Relaxed structures: I4/mmm In(101) on Pm-3m MgAg(110)

10 cells of In(101) on 6 of MgAg(110), with [10-1] along [1-11]; the film is strained by −1.3% and −2.6% in the plane and +3.4% along its normal. The learned potential PET-MAD placed the film on the substrate, for up to three pairs of terminations. DFT then relaxed up to 6 Å on each side of the interface, with the rest of the substrate held and the rest of the film rigid, and the same atoms of each slab alone.

The interface (Ag30In50Mg30), relaxed in r2SCAN+rVV10:
110
Lattice="3.2858 4.6468 0 -13.1432 9.2937 0 0 0 36" pbc="T T F"
Mg 0.001 0.001 6.565
Mg -6.571 4.648 6.565
Mg -3.285 4.648 6.565
Mg 0.001 4.648 6.565
Mg -9.856 9.295 6.565
Mg -6.571 9.295 6.565
Ag -1.642 2.325 6.781
Ag 1.644 2.325 6.781
Ag -8.213 6.972 6.781
Ag -4.927 6.972 6.781
Ag -1.642 6.972 6.781
Ag -8.213 11.618 6.781
Ag -4.929 4.645 8.922
Ag -1.643 4.645 8.922
Ag 1.643 4.645 8.922
Ag -11.501 9.292 8.922
Ag -8.215 9.292 8.922
Ag -4.929 9.292 8.922
Mg 0.001 2.321 8.997
Mg -6.571 6.968 8.997
Mg -3.285 6.968 8.997
Mg 0.001 6.968 8.997
Mg -9.857 11.615 8.997
Mg -6.571 11.615 8.997
Mg 0 0 11.261
Ag -1.643 2.323 11.261
Ag 1.643 2.323 11.261
Mg -6.572 4.647 11.261
Mg -3.286 4.647 11.261
Mg 0 4.647 11.261
Ag -8.214 6.97 11.261
Ag -4.929 6.97 11.261
Ag -1.643 6.97 11.261
Mg -9.857 9.294 11.261
Mg -6.572 9.294 11.261
Ag -8.214 11.617 11.261
Mg -9.813 6.964 13.547
Mg -6.599 6.977 13.512
Mg -3.268 6.958 13.525
Mg -0.003 6.962 13.527
Mg -9.889 11.625 13.505
Mg 0.021 2.326 13.592
Ag -1.651 4.631 13.639
Ag -4.941 4.652 13.557
Ag 1.651 4.661 13.611
Ag -11.473 9.27 13.591
Ag -8.21 9.328 13.572
Ag -4.917 9.272 13.629
Ag -4.971 6.995 15.714
Ag -8.277 11.636 15.705
Ag -1.615 6.887 15.809
Mg 0.075 0.145 15.864
Ag -1.78 2.309 15.865
Mg 0.003 4.532 15.906
Mg -3.385 4.659 15.897
Ag -8.107 6.924 15.886
Mg -9.78 9.195 15.886
Mg -3.244 9.237 15.903
Mg -6.582 9.346 15.903
Ag -11.28 11.65 15.944
In 0.034 2.431 18.266
In -5.087 6.301 18.421
In -7.482 11.356 18.369
In 0.458 6.025 18.484
In -2.131 7.815 18.463
In -7.849 8.188 18.491
In -4.853 9.571 18.504
In -2.261 4.573 18.615
In -10.646 9.887 18.613
In -10.241 13.027 18.561
In -1.025 1.124 21.182
In -6.258 4.866 21.245
In -8.921 6.689 21.226
In -5.941 8.068 21.218
In -3.639 2.996 21.266
In -0.668 4.363 21.334
In -3.311 6.293 21.271
In -11.543 8.53 21.333
In -8.569 9.938 21.255
In -11.248 11.796 21.262
In -1.658 3.035 24.113
In 1.299 4.429 24.113
In -4.287 4.894 24.113
In -1.33 6.288 24.113
In -6.916 6.752 24.113
In -3.958 8.146 24.113
In -9.544 8.611 24.113
In -6.587 10.005 24.113
In -12.173 10.47 24.113
In -9.216 11.864 24.113
In 0.219 2.893 26.854
In -2.409 4.752 26.854
In 0.548 6.146 26.854
In -5.038 6.61 26.854
In -2.081 8.005 26.854
In -7.667 8.469 26.854
In -4.709 9.863 26.854
In -10.295 10.328 26.854
In -7.338 11.722 26.854
In -9.967 13.581 26.854
In -0.858 1.374 29.617
In -3.487 3.232 29.617
In -0.529 4.627 29.617
In -6.115 5.091 29.617
In -3.158 6.485 29.617
In -8.744 6.95 29.617
In -5.787 8.344 29.617
In -11.373 8.809 29.617
In -8.415 10.203 29.617
In -11.044 12.062 29.617

The strained slab of I4/mmm In(101) alone (In50), relaxed in r2SCAN+rVV10:
50
Lattice="3.2858 4.6468 0 -13.1432 9.2937 0 0 0 24" pbc="T T F"
In 0.135 2.782 6.345
In -2.496 4.638 6.345
In 0.461 6.034 6.346
In -5.125 6.496 6.345
In -2.169 7.891 6.344
In -7.753 8.357 6.346
In -4.797 9.751 6.346
In -10.381 10.217 6.343
In -7.425 11.611 6.344
In -10.053 13.47 6.345
In -0.896 1.327 9.192
In -3.523 3.188 9.192
In -0.566 4.58 9.192
In -6.151 5.048 9.192
In -3.193 6.441 9.192
In -8.781 6.906 9.192
In -5.822 8.3 9.193
In -11.41 8.763 9.191
In -8.452 10.157 9.192
In -11.081 12.014 9.191
In -1.656 3.051 11.99
In 1.302 4.445 11.99
In -4.284 4.909 11.99
In -1.327 6.303 11.99
In -6.913 6.768 11.99
In -3.956 8.162 11.99
In -9.541 8.627 11.99
In -6.584 10.021 11.99
In -12.17 10.486 11.99
In -9.213 11.88 11.99
In 0.222 2.909 14.731
In -2.406 4.768 14.731
In 0.551 6.162 14.731
In -5.035 6.626 14.731
In -2.078 8.02 14.731
In -7.664 8.485 14.731
In -4.707 9.879 14.731
In -10.293 10.344 14.731
In -7.335 11.738 14.731
In -9.964 13.597 14.731
In -0.855 1.39 17.494
In -3.484 3.248 17.494
In -0.526 4.643 17.494
In -6.112 5.107 17.494
In -3.155 6.501 17.494
In -8.741 6.966 17.494
In -5.784 8.36 17.494
In -11.37 8.825 17.494
In -8.412 10.219 17.494
In -11.041 12.077 17.494
